Relaxed point defects in CdZn2Te3 (Cc)

Each is one defect in a periodic cell, named by the atoms that it adds and removes. Nearby atoms may have rearranged, and its site needn't be the most stable one. Unless it was free, the lattice is the bulk crystal's, which may come from another functional.

One Te vacancy (Cd8Te23Zn16, charge +2), relaxed in r2SCAN+rVV10:
47
Lattice="-6.3067 6.6149 7.169 -6.3067 -6.6149 7.169 8.9204 6.6149 7.1818" pbc="T T T"
Te 0.091 1.184 2.813
Cd -1.293 -1.158 3.525
Te -5.198 1.116 6.194
Te -4.951 -3.174 6.297
Te -1.132 -1.263 6.327
Te -5.027 5.334 6.33
Te 2.594 5.418 6.362
Zn -6.357 3.25 7.226
Zn 5.112 5.53 7.169
Cd -2.783 0.639 7.386
Zn -2.818 6.008 7.397
Zn 1.929 3.209 7.452
Te -2.375 -3.427 9.815
Te -6.355 -1.03 9.818
Te -6.246 3.16 9.842
Te 4.998 5.511 9.811
Te 1.39 3.182 9.948
Te -2.582 5.538 9.899
Te -2.409 1.277 10.013
Te 1.381 7.87 9.988
Zn -7.566 -3.268 10.069
Cd -3.688 -1.149 10.729
Zn -7.622 1.098 10.731
Zn 3.881 7.674 10.739
Zn 0.098 1.043 10.795
Zn -3.809 3.37 10.772
Cd 0.106 5.535 10.761
Zn -3.704 7.778 10.782
Zn 3.876 3.372 10.854
Te -7.609 1.073 13.374
Te -0.029 1.081 13.42
Te -3.693 3.43 13.402
Te -3.83 7.651 13.412
Te 0.124 10.064 13.435
Te 0.115 5.354 13.554
Cd 2.628 1.115 14.321
Zn -8.768 3.247 14.336
Zn -1.232 3.237 14.306
Zn 2.607 5.524 14.336
Cd -1.138 7.728 14.31
Cd -4.983 1.158 14.385
Zn -4.98 5.484 14.405
Te -1.178 3.18 16.961
Te -5.076 5.514 17.012
Te -1.16 7.879 17.115
Cd -2.41 5.526 17.871
Zn -6.235 3.368 17.974

One Te vacancy (Cd8Te23Zn16, charge -2), relaxed in r2SCAN+rVV10:
47
Lattice="-6.3067 6.6149 7.169 -6.3067 -6.6149 7.169 8.9204 6.6149 7.1818" pbc="T T T"
Cd -0.063 0.818 0.996
Cd -0.891 -0.744 3.126
Zn 1.395 1.919 3.504
Zn -0.659 3.232 3.62
Te -1.168 -1.212 6.084
Te 2.346 1.107 6.088
Te -5.106 1.033 6.209
Te -1.167 3.468 6.284
Te -5.036 5.454 6.347
Te 2.619 5.352 6.37
Te -5.11 -3.448 6.456
Zn -2.527 -3.295 7.091
Zn -6.27 -1.169 7.143
Cd -2.415 1.079 7.14
Zn -6.223 3.251 7.155
Zn -2.552 5.52 7.232
Zn 1.292 3.213 7.266
Zn 5.105 5.509 7.254
Te -2.487 -3.501 9.77
Te -6.371 -0.989 9.797
Te -6.199 3.185 9.81
Te -2.752 5.727 9.848
Te 1.382 3.191 9.922
Te 5.097 5.418 9.923
Te -2.353 1.224 9.969
Te 1.395 7.809 9.957
Cd -3.69 -1.132 10.688
Zn -7.57 1.15 10.732
Zn -3.677 3.419 10.672
Cd -0.096 5.486 10.706
Zn 3.954 7.659 10.731
Zn 0.143 1.03 10.853
Zn 3.854 3.284 10.941
Te -7.654 1.091 13.383
Te -3.615 3.429 13.395
Te 0.146 10.035 13.415
Te 0.119 1.018 13.523
Te 0.1 5.373 13.546
Cd -1.284 7.744 14.234
Cd -4.977 1.137 14.293
Zn -5.038 5.511 14.277
Zn -1.134 3.174 14.4
Te -5.041 5.462 16.956
Te -0.824 3.048 17.056
Te -1.176 7.811 17.088
Zn -6.292 3.321 17.916
Cd -2.302 5.327 17.88

One Te vacancy (Cd8Te23Zn16, charge -3, atomic moments summing to 0.5 μB), relaxed in r2SCAN+rVV10:
47
Lattice="-6.3067 6.6149 7.169 -6.3067 -6.6149 7.169 8.9204 6.6149 7.1818" pbc="T T T"
Cd -0.446 -0.688 3.199
Zn 1.137 1.491 3.646
Te -1.19 -1.277 6.162
Te -5.088 1.09 6.18
Te 2.355 1.075 6.187
Te -1.166 3.479 6.152
Te -5.074 -3.34 6.354
Te 2.634 5.361 6.373
Te -5.093 5.54 6.439
Zn -6.239 -1.106 7.131
Cd -2.369 1.108 7.073
Zn -2.542 -3.307 7.205
Zn 1.249 3.237 7.221
Zn -6.231 3.282 7.159
Zn -2.564 5.447 7.238
Zn 5.13 5.516 7.255
Cd -6.501 -5.421 8.186
Te -6.35 -0.96 9.78
Te -6.202 3.145 9.817
Te -2.592 -3.626 9.854
Te -2.349 1.195 9.919
Te 1.419 3.205 9.881
Te 5.266 5.486 9.902
Te -2.714 5.665 9.86
Te 1.404 7.809 9.96
Zn -6.946 -3.472 10.446
Cd -3.672 -1.178 10.68
Zn -3.678 3.365 10.665
Cd -0.062 5.472 10.701
Zn 3.993 7.656 10.696
Zn -0.08 9.89 10.746
Zn -7.581 1.135 10.766
Zn 0.151 1.051 10.803
Zn 3.932 3.401 10.856
Te -7.681 1.073 13.418
Te -3.65 3.434 13.392
Te 0.132 10.014 13.42
Te 0.076 1.045 13.465
Te 0.116 5.394 13.543
Cd -4.999 1.125 14.296
Zn -5.082 5.502 14.348
Cd -1.282 7.735 14.314
Zn -1.166 3.2 14.364
Te -0.881 3.112 17.016
Te -5.07 5.421 17.012
Te -1.183 7.799 17.147
Cd -2.351 5.333 17.991

One interstitial Te atom (Cd8Te25Zn16, charge -2), loosely relaxed in r2SCAN+rVV10:
49
Lattice="-6.3067 6.6149 7.169 -6.3067 -6.6149 7.169 8.9204 6.6149 7.1818" pbc="T T T"
Te 0.072 1.222 2.765
Cd -1.262 -1.136 3.522
Te -1.48 3.45 5.967
Te 2.497 5.33 6.084
Te -5.197 1.046 6.226
Te -1.011 -1.093 6.331
Te -5.028 5.404 6.423
Zn 0.997 3.284 6.53
Te -4.512 -3.172 6.87
Zn -6.228 -1.217 7.135
Cd -2.544 1.125 7.127
Zn -2.512 5.585 7.138
Zn -6.265 3.233 7.205
Zn 4.696 5.143 7.524
Te 1.382 3.368 9.004
Te -6.323 -1.066 9.791
Te -6.174 3.171 9.846
Te -2.507 5.527 9.764
Te -2.268 1.316 9.899
Te -2.187 -3.454 9.96
Te 1.413 7.814 9.967
Te 4.913 5.309 10.117
Zn 0.372 1.333 10.307
Zn -7.621 -3.235 10.532
Cd -3.566 -1.072 10.494
Cd 0.214 5.294 10.634
Zn -3.69 3.376 10.707
Zn -3.672 7.689 10.653
Zn -7.493 1.065 10.766
Zn 3.91 7.673 10.767
Zn 0.236 9.996 10.914
Zn 4.154 3.164 11.447
Te 1.839 2.37 12.133
Te -3.674 3.443 13.343
Te -3.755 7.749 13.268
Te -7.553 1.106 13.413
Te 0.128 5.279 13.511
Te 0.156 10.04 13.548
Te -0.628 0.645 13.7
Cd -4.883 1.078 14.31
Zn -1.224 3.085 14.316
Zn -4.836 5.586 14.273
Cd -1.105 7.65 14.305
Cd 2.128 0.857 14.4
Zn -8.335 3.389 14.527
Te -5.018 5.529 16.911
Te -1.197 3.2 16.953
Te -1.05 7.847 17.15
Cd -2.415 5.548 17.971

One interstitial Te atom (Cd8Te25Zn16, charge -1, atomic moments summing to 0.6 μB), loosely relaxed in r2SCAN+rVV10:
49
Lattice="-6.3067 6.6149 7.169 -6.3067 -6.6149 7.169 8.9204 6.6149 7.1818" pbc="T T T"
Te 0.035 1.206 2.792
Cd -1.258 -1.16 3.546
Te -1.39 3.422 6.01
Te -5.172 1.06 6.249
Te 2.608 5.357 6.189
Te -1.089 -1.195 6.36
Te -5.022 5.414 6.401
Zn 1.135 3.243 6.483
Te -4.607 -3.181 6.789
Cd -2.511 1.102 7.12
Zn -2.51 5.529 7.139
Zn -6.272 -1.162 7.157
Zn -6.266 3.251 7.211
Zn 4.897 5.247 7.48
Te 1.165 3.473 9.046
Te -6.329 -1.102 9.808
Te -6.184 3.163 9.85
Te -2.595 5.53 9.768
Te -2.362 1.275 9.904
Te -2.248 -3.483 9.989
Te 1.409 7.848 9.978
Te 4.935 5.363 10.074
Zn 0.228 1.263 10.229
Zn -7.646 -3.254 10.571
Cd -3.606 -1.112 10.576
Zn -3.715 3.367 10.735
Cd 0.075 5.456 10.691
Zn -3.748 7.68 10.689
Zn -7.457 1.05 10.776
Zn 3.891 7.677 10.801
Zn 0.195 10.004 10.896
Zn 4.274 3.188 11.336
Te 1.884 2.463 11.82
Te -3.766 7.668 13.314
Te -7.558 1.057 13.423
Te -3.651 3.408 13.364
Te 0.114 5.288 13.537
Te 0.17 10.022 13.528
Te -0.366 0.729 13.654
Cd -4.902 1.077 14.332
Cd 2.418 1.103 14.333
Zn -1.198 3.082 14.332
Zn -4.908 5.5 14.287
Cd -1.109 7.666 14.326
Zn -8.419 3.267 14.568
Te -5.039 5.519 16.915
Te -1.207 3.181 16.967
Te -1.007 7.803 17.152
Cd -2.424 5.526 17.954

Cd in place of one Te atom (Cd9Te23Zn16, charge -2), relaxed in r2SCAN+rVV10:
48
Lattice="-6.3067 6.6149 7.169 -6.3067 -6.6149 7.169 8.9204 6.6149 7.1818" pbc="T T T"
Te 0.04 1.198 2.704
Cd -1.193 -1.191 3.525
Zn -1.557 2.997 3.932
Cd -0.874 4.309 6.085
Te -4.992 -3.151 6.34
Te -1.183 -1.145 6.339
Te -4.861 1.097 6.276
Te 2.421 5.163 6.41
Te -4.948 5.373 6.36
Cd -1.461 1.66 6.463
Zn -6.219 3.168 7.118
Zn -6.221 -0.957 7.242
Zn 4.951 5.415 7.189
Zn -2.516 -3.182 7.262
Zn -2.476 5.813 7.269
Zn 0.758 2.841 7.549
Te -2.42 1.215 9.656
Te -6.217 3.103 9.784
Te 5.008 5.508 9.843
Te -2.458 -3.381 9.902
Te -6.474 -1.235 9.884
Te -2.637 5.578 9.888
Te 1.325 7.798 9.962
Te 1.427 3.114 10.089
Zn -3.701 3.251 10.672
Cd -3.78 -0.982 10.763
Zn -7.528 1.009 10.764
Zn -0.072 1.035 10.782
Cd 0.025 5.448 10.784
Zn 3.805 7.685 10.846
Zn -3.809 7.752 10.833
Zn 3.935 3.35 10.891
Te -3.68 3.365 13.336
Te -0.124 0.959 13.42
Te -7.652 1.348 13.421
Te 0.162 10.035 13.429
Te -3.826 7.708 13.48
Te 0.166 5.377 13.596
Cd -4.972 1.038 14.299
Cd 2.587 1.085 14.25
Zn -1.209 3.217 14.272
Zn -4.976 5.462 14.279
Cd -1.17 7.722 14.337
Te -1.219 3.106 16.905
Te -5.096 5.509 16.965
Te -1.129 7.821 17.163
Zn -6.264 3.347 17.935
Cd -2.427 5.429 17.901

Cd in place of one Te atom (Cd9Te23Zn16, charge -4), relaxed in r2SCAN+rVV10:
48
Lattice="-6.3067 6.6149 7.169 -6.3067 -6.6149 7.169 8.9204 6.6149 7.1818" pbc="T T T"
Te -0.087 1.623 2.899
Cd -0.864 -1.086 3.257
Te -1.269 -1.236 6.24
Te -5.175 1.026 6.189
Te -5.012 -3.067 6.252
Te 2.34 1.132 6.252
Te -1.226 3.511 6.313
Te -5.111 5.427 6.4
Te 2.671 5.389 6.367
Cd -2.508 1.146 7.13
Zn -6.26 3.18 7.235
Zn 1.234 3.355 7.248
Zn -2.572 5.589 7.208
Cd -6.273 -5.342 7.278
Zn 5.125 5.502 7.26
Zn -5.532 -0.994 8.248
Te -2.394 -3.41 9.877
Te -6.36 2.863 9.865
Te 1.37 3.226 9.896
Te 5.132 5.512 9.885
Te -2.82 5.563 9.854
Te -2.427 1.206 9.984
Te 1.31 7.772 9.951
Cd -4.073 -1.138 10.535
Zn -6.433 0.17 10.562
Zn -3.909 3.281 10.67
Cd -0.137 5.476 10.682
Zn 3.842 7.655 10.748
Zn -3.908 7.831 10.738
Zn 0.043 1.121 10.797
Zn 3.906 3.326 10.8
Zn 0.05 9.928 10.799
Zn -6.422 -2.339 10.968
Te -7.764 1.074 13.303
Te -0.047 1.104 13.45
Te -3.868 3.386 13.354
Te -0.011 5.364 13.481
Te 0.13 10.007 13.456
Cd -5.163 1.026 14.288
Zn -1.409 3.273 14.277
Zn -5.137 5.522 14.306
Zn -8.835 3.214 14.351
Cd -1.314 7.712 14.367
Cd 0.862 5.252 16.335
Te -1.256 3.169 16.912
Te -5.161 5.527 16.982
Te -1.1 7.825 17.151
Cd -2.488 5.513 17.903

Cd in place of one Te atom (Cd9Te23Zn16, charge -3, atomic moments summing to 0.5 μB), relaxed in r2SCAN+rVV10:
48
Lattice="-6.3067 6.6149 7.169 -6.3067 -6.6149 7.169 8.9204 6.6149 7.1818" pbc="T T T"
Te 0.053 1.194 2.736
Cd -1.178 -1.181 3.615
Zn -1.52 3.001 3.994
Cd -0.704 4.395 6
Te -4.935 -3.126 6.317
Te -4.898 1.107 6.252
Te -1.247 -1.008 6.408
Te 2.556 5.178 6.44
Te -5.065 5.401 6.363
Cd -1.729 1.9 6.595
Zn -6.251 3.164 7.126
Zn -6.213 -0.951 7.219
Zn 5.043 5.486 7.181
Zn -2.572 5.457 7.253
Zn 0.771 2.817 7.409
Te -2.443 1.217 9.719
Te -6.443 -1.228 9.828
Te -6.242 3.105 9.808
Te 5.046 5.521 9.849
Te -2.448 -3.401 9.858
Te -2.666 5.557 9.903
Te 1.446 3.117 9.997
Te 1.327 7.783 9.957
Zn -3.729 3.257 10.717
Cd 0.015 5.416 10.741
Cd -3.772 -1.022 10.797
Zn -7.505 0.976 10.8
Zn -0.05 1.068 10.764
Zn -3.788 7.75 10.839
Zn 3.823 7.704 10.819
Zn 3.927 3.354 10.868
Te -0.083 1.045 13.407
Te -3.755 3.359 13.375
Te 0.157 10.027 13.43
Te -7.694 1.16 13.451
Te -3.792 7.669 13.481
Te 0.168 5.358 13.56
Cd -4.997 0.978 14.285
Cd 2.601 1.176 14.29
Zn -1.264 3.247 14.27
Zn -8.696 3.396 14.329
Zn -5.044 5.481 14.284
Cd -1.143 7.704 14.346
Te -1.186 3.124 16.897
Te -5.105 5.505 16.978
Te -1.112 7.81 17.169
Zn -6.275 3.327 17.937
Cd -2.429 5.422 17.902

Zn in place of one Te atom (Cd8Te23Zn17, charge -4), loosely relaxed in r2SCAN+rVV10:
48
Lattice="-6.3067 6.6149 7.169 -6.3067 -6.6149 7.169 8.9204 6.6149 7.1818" pbc="T T T"
Te -0.055 1.769 2.863
Cd -0.693 -1.032 3.199
Te -5.122 0.98 6.128
Te -4.978 -3.174 6.235
Te -1.216 -1.237 6.225
Te -1.194 3.465 6.254
Te 2.675 5.337 6.449
Te -5.048 5.355 6.396
Cd -2.472 1.145 7.164
Zn -6.208 3.117 7.21
Cd -6.247 -5.468 7.305
Zn 1.21 3.276 7.251
Zn -2.527 5.451 7.288
Zn 5.165 5.469 7.286
Zn -6.383 -1.269 7.573
Zn -5.918 0.137 9.484
Te -6.315 2.815 9.84
Te -2.384 -3.4 9.893
Te 1.401 3.238 9.9
Te -2.803 5.527 9.909
Te 5.21 5.518 9.904
Te -2.377 1.125 10.014
Te 1.342 7.756 9.97
Zn -6.601 -2.1 10.078
Zn -3.851 3.209 10.687
Zn 3.924 7.731 10.684
Zn -3.908 7.828 10.738
Cd -4.113 -1.223 10.756
Zn 0.099 1.125 10.799
Zn 3.925 3.393 10.778
Cd -0.117 5.467 10.754
Zn 0.071 9.911 10.801
Zn -7.868 -0.14 10.964
Te -3.77 3.366 13.387
Te -3.895 7.699 13.437
Te -7.758 1.048 13.471
Te -0.004 1.058 13.456
Te 0.071 5.321 13.535
Te 0.167 9.981 13.464
Cd -5.081 1.032 14.312
Zn -5.092 5.48 14.329
Zn -1.301 3.225 14.38
Zn -8.804 3.298 14.39
Cd -1.216 7.668 14.38
Te -1.046 3.16 16.969
Te -5.12 5.503 17.001
Te -1.188 7.795 17.18
Cd -2.448 5.371 17.889

Zn in place of one Te atom (Cd8Te23Zn17, charge +1, atomic moments summing to 0.5 μB), relaxed in r2SCAN+rVV10:
48
Lattice="-6.3067 6.6149 7.169 -6.3067 -6.6149 7.169 8.9204 6.6149 7.1818" pbc="T T T"
Te 0.043 1.29 2.825
Cd -1.24 -1.094 3.514
Zn -0.863 3.721 6.024
Te -5.171 1.107 6.182
Te 2.417 1.171 6.248
Te -4.943 -3.185 6.272
Te -1.11 -1.299 6.326
Te -4.964 5.328 6.345
Te 2.615 5.372 6.361
Cd -6.254 -5.506 7.175
Zn -6.318 3.25 7.217
Zn 5.12 5.501 7.184
Cd -2.715 0.684 7.333
Zn 1.25 3.319 7.318
Zn -2.59 5.723 7.276
Te -2.394 -3.436 9.828
Te -6.368 -1.085 9.798
Te -6.228 3.184 9.84
Te 5.022 5.522 9.819
Te 1.425 3.192 9.921
Te -2.562 5.541 9.859
Te -2.386 1.285 9.983
Te 1.373 7.844 9.951
Cd -3.71 -1.116 10.726
Zn -7.552 1.075 10.704
Zn 3.876 7.708 10.707
Zn -7.657 -3.198 10.768
Zn 0.125 1.09 10.789
Zn -3.776 3.384 10.767
Zn 3.906 3.359 10.812
Cd 0.108 5.499 10.78
Zn -3.763 7.749 10.775
Te 0.004 1.05 13.421
Te -7.581 1.05 13.358
Te -3.646 3.461 13.404
Te 0.153 10.058 13.413
Te 0.104 5.416 13.572
Cd -4.925 1.141 14.322
Zn -1.161 3.242 14.302
Zn 2.611 5.51 14.329
Cd -1.212 7.785 14.329
Zn -8.77 3.213 14.36
Zn -4.931 5.559 14.358
Te -1.137 3.173 16.947
Te -5.081 5.531 16.99
Te -1.13 7.846 17.133
Zn -6.23 3.357 17.934
Cd -2.418 5.479 17.871

Zn in place of one Te atom (Cd8Te23Zn17, charge -3, atomic moments summing to 0.5 μB), relaxed in r2SCAN+rVV10:
48
Lattice="-6.3067 6.6149 7.169 -6.3067 -6.6149 7.169 8.9204 6.6149 7.1818" pbc="T T T"
Te 0.033 1.229 2.765
Cd -1.184 -1.165 3.595
Zn -1.461 3.144 4.006
Zn -0.906 4.132 6.091
Te -4.954 -3.147 6.309
Te -4.91 1.107 6.25
Te -1.235 -1.095 6.397
Te 2.55 5.197 6.432
Te -5.009 5.405 6.376
Cd -1.728 1.771 6.652
Zn -6.238 3.191 7.117
Zn -6.218 -0.962 7.215
Zn -2.457 5.437 7.216
Zn 5.035 5.486 7.179
Zn 0.792 2.995 7.328
Te -2.44 1.213 9.741
Te -6.441 -1.202 9.827
Te -6.233 3.127 9.798
Te 5.036 5.515 9.847
Te -2.447 -3.409 9.855
Te -2.655 5.566 9.883
Te 1.428 3.132 9.959
Te 1.333 7.79 9.956
Zn -3.718 3.28 10.708
Cd 0.013 5.424 10.746
Cd -3.775 -1.036 10.79
Zn -7.504 1.007 10.781
Zn -0.037 1.08 10.764
Zn -3.797 7.741 10.839
Zn 3.831 7.709 10.814
Zn 3.904 3.345 10.855
Te -0.077 1.047 13.411
Te -7.676 1.133 13.431
Te -3.726 3.37 13.374
Te 0.156 10.027 13.431
Te -3.831 7.702 13.481
Te 0.159 5.372 13.566
Cd -4.993 0.999 14.284
Cd 2.605 1.143 14.316
Zn -1.245 3.25 14.304
Zn -8.727 3.332 14.333
Zn -5.028 5.489 14.282
Cd -1.176 7.714 14.337
Te -1.163 3.134 16.929
Te -5.104 5.51 16.976
Te -1.117 7.813 17.161
Zn -6.272 3.332 17.936
Cd -2.431 5.426 17.92

One interstitial Zn atom (Cd16Te48Zn33, charge +2), relaxed in r2SCAN+rVV10:
97
Lattice="4.9999 0 -14.3445 -15.2271 0 -0.0127 -7.6136 13.2298 -0.0064" pbc="T T T"
Zn -16.665 12.157 -12.479
Te -6.319 3.202 -11.709
Te 1.262 3.164 -11.703
Te -10.292 5.528 -11.72
Te -2.691 5.552 -11.706
Te -10.137 9.762 -11.712
Te -2.519 9.791 -11.691
Te -14.074 12.148 -11.688
Te -6.557 12.144 -11.725
Te -10.17 1.203 -11.573
Te -2.551 1.262 -11.569
Te -13.951 7.806 -11.578
Te -6.375 7.852 -11.571
Zn -0.058 1.099 -10.723
Zn -7.615 1.183 -10.695
Zn -3.861 3.385 -10.719
Zn -11.584 3.511 -10.705
Cd -7.659 5.477 -10.742
Cd -0.055 5.471 -10.736
Zn -3.961 7.584 -10.664
Zn -11.461 7.698 -10.732
Zn -15.211 9.893 -10.694
Zn -7.675 9.97 -10.722
Cd -11.262 12.094 -10.689
Cd -4.003 12.074 -10.66
Te -7.762 1.092 -8.096
Te -0.153 1.087 -8.1
Te -11.384 3.426 -8.099
Te -3.77 3.447 -8.093
Te -11.559 7.691 -8.114
Te -3.949 7.705 -8.067
Te -15.195 10.051 -8.087
Te -7.591 10.06 -8.091
Te -15.214 5.385 -7.97
Te -7.599 5.397 -7.962
Te -19.02 12.006 -7.92
Te -11.436 12.009 -7.927
Cd -12.742 1.146 -7.182
Cd -5.109 1.165 -7.167
Zn -12.723 5.526 -7.171
Cd -16.515 7.738 -7.178
Cd -8.914 7.752 -7.185
Zn -12.719 9.845 -7.152
Zn -16.508 12.136 -7.158
Zn -8.915 12.138 -7.168
Zn -8.907 3.275 -7.148
Zn -1.303 3.262 -7.148
Zn -5.11 5.501 -7.146
Zn -5.13 9.868 -7.142
Te -8.839 3.181 -4.515
Te -1.221 3.184 -4.515
Te -12.811 5.544 -4.541
Te -5.205 5.524 -4.52
Te -12.648 9.795 -4.518
Te -5.023 9.782 -4.489
Te -16.621 12.146 -4.535
Te -9.046 12.148 -4.524
Te -5.064 1.228 -4.376
Te -12.655 1.258 -4.376
Te -16.471 7.833 -4.389
Te -8.861 7.837 -4.393
Cd -6.37 12.119 -3.789
Zn -10.151 1.099 -3.6
Zn -2.564 1.124 -3.606
Zn -13.986 3.397 -3.611
Zn -6.37 3.359 -3.574
Cd -10.17 5.483 -3.607
Cd -2.559 5.476 -3.601
Zn -13.972 7.716 -3.594
Zn -6.374 7.691 -3.604
Zn -17.76 9.969 -3.606
Zn -10.177 9.952 -3.599
Cd -13.974 12.094 -3.604
Te -10.244 1.099 -0.957
Te -2.683 1.083 -0.962
Te -13.858 3.483 -0.957
Te -14.06 7.701 -0.956
Te -6.433 7.664 -0.957
Te -17.675 10.029 -0.953
Te -6.277 3.438 -0.93
Te -10.096 10.051 -0.945
Te -17.713 5.387 -0.814
Te -10.103 5.395 -0.807
Te -21.515 12.005 -0.81
Te -13.913 12.008 -0.805
Cd -15.277 1.253 -0.12
Zn -7.647 9.777 -0.064
Zn -18.922 12.127 -0.053
Cd -7.597 1.136 -0.026
Zn -11.394 3.267 -0.012
Zn -3.807 3.274 -0.01
Zn -15.227 5.537 -0.022
Zn -7.616 5.501 -0.009
Cd -19.016 7.739 -0.032
Cd -11.417 7.742 -0.029
Zn -15.199 9.873 -0.018
Zn -11.422 12.125 -0.02

One interstitial Cd atom (Cd17Te48Zn32, charge +2), relaxed in r2SCAN+rVV10:
97
Lattice="4.9999 0 -14.3445 -15.2271 0 -0.0127 -7.6136 13.2298 -0.0064" pbc="T T T"
Zn -6.402 3.269 -14.346
Zn -2.62 5.499 -14.348
Cd -16.695 12.158 -12.47
Te -6.329 3.201 -11.7
Te 1.247 3.185 -11.695
Te -10.31 5.55 -11.716
Te -2.705 5.529 -11.701
Te -10.126 9.756 -11.709
Te -6.563 12.146 -11.725
Te -13.983 12.152 -11.654
Te -2.537 1.268 -11.574
Te -13.963 7.808 -11.576
Te -6.401 7.834 -11.57
Te -2.567 9.691 -11.647
Te -10.227 1.309 -11.524
Zn -0.051 1.111 -10.72
Zn -7.63 1.183 -10.691
Zn -3.869 3.366 -10.715
Zn -11.623 3.572 -10.663
Cd -7.685 5.465 -10.733
Cd -0.074 5.483 -10.724
Zn -11.477 7.716 -10.728
Zn -15.213 9.899 -10.692
Zn -7.67 9.965 -10.719
Cd -11.196 12.095 -10.668
Zn -4.011 7.524 -10.644
Cd -4.018 12.075 -10.646
Te -7.772 1.09 -8.09
Te -0.159 1.087 -8.097
Te -11.398 3.445 -8.07
Te -3.779 3.443 -8.088
Te -11.567 7.693 -8.109
Te -3.959 7.685 -8.056
Te -15.201 10.05 -8.081
Te -7.597 10.059 -8.087
Te -15.224 5.387 -7.958
Te -7.612 5.394 -7.953
Te -19.027 12 -7.91
Te -11.443 12.01 -7.915
Cd -12.746 1.149 -7.184
Cd -5.119 1.165 -7.162
Cd -16.522 7.741 -7.166
Cd -8.924 7.753 -7.178
Zn -16.514 12.133 -7.152
Zn -8.925 12.139 -7.166
Zn -8.912 3.272 -7.141
Zn -1.311 3.261 -7.144
Zn -12.738 5.538 -7.145
Zn -5.126 5.491 -7.134
Zn -12.724 9.844 -7.146
Zn -5.134 9.853 -7.145
Te -8.845 3.178 -4.507
Te -1.229 3.186 -4.51
Te -5.214 5.521 -4.511
Te -12.826 5.551 -4.52
Te -12.654 9.793 -4.51
Te -5.025 9.769 -4.497
Te -16.631 12.143 -4.526
Te -9.072 12.152 -4.527
Te -5.073 1.227 -4.371
Te -12.652 1.267 -4.381
Te -16.484 7.84 -4.377
Te -8.872 7.835 -4.385
Cd -6.38 12.121 -3.876
Zn -10.153 1.095 -3.582
Zn -2.576 1.131 -3.593
Zn -13.996 3.395 -3.601
Zn -6.376 3.357 -3.565
Cd -10.178 5.479 -3.603
Cd -2.565 5.478 -3.598
Zn -13.988 7.723 -3.576
Zn -6.385 7.688 -3.598
Zn -17.775 9.974 -3.581
Zn -10.184 9.952 -3.587
Cd -13.982 12.092 -3.602
Te -6.438 7.663 -0.951
Te -10.257 1.097 -0.944
Te -2.684 1.083 -0.95
Te -6.282 3.436 -0.923
Te -13.864 3.478 -0.948
Te -14.065 7.703 -0.943
Te -17.683 10.031 -0.935
Te -10.095 10.049 -0.935
Te -21.516 11.995 -0.929
Te -17.718 5.384 -0.812
Te -10.107 5.393 -0.802
Te -13.916 12.008 -0.804
Cd -15.275 1.244 -0.107
Cd -7.606 1.133 -0.03
Zn -3.812 3.273 -0.004
Zn -15.232 5.535 -0.019
Cd -19.021 7.733 -0.03
Cd -11.418 7.741 -0.028
Zn -7.641 9.78 -0.048
Zn -15.205 9.876 -0.013
Zn -18.948 12.124 -0.042
Zn -11.424 12.122 -0.022

Te in place of one Zn atom (Cd16Te49Zn31, charge +2), relaxed in r2SCAN+rVV10:
96
Lattice="4.9999 0 -14.3445 -15.2271 0 -0.0127 -7.6136 13.2298 -0.0064" pbc="T T T"
Zn -10.235 9.884 -14.353
Zn -14.02 12.13 -14.351
Zn -2.621 9.854 -14.344
Te 0.974 3.156 -11.825
Te -10.16 5.765 -11.802
Te -10.032 1.021 -11.664
Te -6.309 3.174 -11.707
Te -2.726 5.542 -11.719
Te -10.132 9.797 -11.705
Te -2.511 9.779 -11.699
Te -14.12 12.13 -11.709
Te -6.525 12.132 -11.724
Te -2.592 1.217 -11.564
Te -13.978 7.851 -11.586
Te -6.338 7.87 -11.564
Cd -11.484 12.076 -10.752
Zn -0.138 0.986 -10.719
Zn -7.518 1.103 -10.677
Te -11.475 3.357 -10.748
Zn -3.839 3.376 -10.726
Cd -7.512 5.485 -10.71
Cd -0.117 5.566 -10.734
Zn -3.85 7.722 -10.736
Zn -11.534 7.819 -10.712
Zn -15.284 9.978 -10.732
Zn -7.671 9.969 -10.722
Cd -3.934 11.977 -10.716
Te -7.727 1.07 -8.083
Te -0.152 1.081 -8.11
Te -3.764 3.449 -8.096
Te -11.543 7.712 -8.103
Te -3.932 7.7 -8.11
Te -15.175 10.047 -8.104
Te -7.561 10.057 -8.096
Te -15.202 5.387 -7.976
Te -18.996 11.99 -7.958
Te -11.396 12 -7.972
Te -7.583 5.412 -7.937
Te -11.348 3.426 -7.77
Cd -5.053 1.138 -7.173
Zn -1.294 3.263 -7.166
Cd -16.518 7.76 -7.185
Cd -8.896 7.777 -7.158
Zn -8.906 12.112 -7.161
Cd -12.775 1.029 -7.123
Zn -8.751 3.253 -7.077
Zn -5.069 5.531 -7.143
Zn -12.754 5.614 -7.12
Zn -5.1 9.848 -7.14
Zn -12.716 9.886 -7.144
Zn -16.497 12.11 -7.149
Te -8.82 3.174 -4.466
Te -1.214 3.17 -4.525
Te -12.813 5.547 -4.502
Te -5.187 5.535 -4.52
Te -12.628 9.799 -4.514
Te -5.016 9.786 -4.507
Te -16.619 12.139 -4.527
Te -8.997 12.134 -4.533
Te -5.044 1.217 -4.384
Te -16.464 7.846 -4.392
Te -8.847 7.84 -4.375
Te -12.657 1.212 -4.347
Zn -10.152 1.075 -3.57
Zn -2.543 1.08 -3.619
Zn -13.974 3.358 -3.618
Zn -6.326 3.359 -3.606
Cd -10.156 5.494 -3.591
Cd -2.529 5.48 -3.631
Zn -13.974 7.741 -3.6
Zn -6.349 7.71 -3.585
Zn -17.779 9.971 -3.578
Zn -10.159 9.97 -3.582
Cd -13.97 12.094 -3.607
Cd -6.361 12.067 -3.602
Te -2.661 1.064 -0.97
Te -13.861 3.443 -0.958
Te -6.312 3.441 -0.965
Te -14.064 7.723 -0.961
Te -6.452 7.701 -0.951
Te -10.256 1.075 -0.939
Te -10.079 10.05 -0.941
Te -17.697 10.06 -0.938
Te -17.726 5.4 -0.822
Te -10.109 5.401 -0.795
Te -21.516 11.976 -0.81
Te -13.916 12.003 -0.807
Cd -15.22 1.132 -0.2
Zn -3.824 3.256 -0.16
Zn -15.22 5.517 -0.146
Cd -7.606 1.128 -0.027
Zn -11.381 3.256 -0.02
Zn -7.608 5.535 -0.017
Cd -19.036 7.767 -0.048
Cd -11.416 7.76 -0.021
Zn -11.423 12.106 -0.026
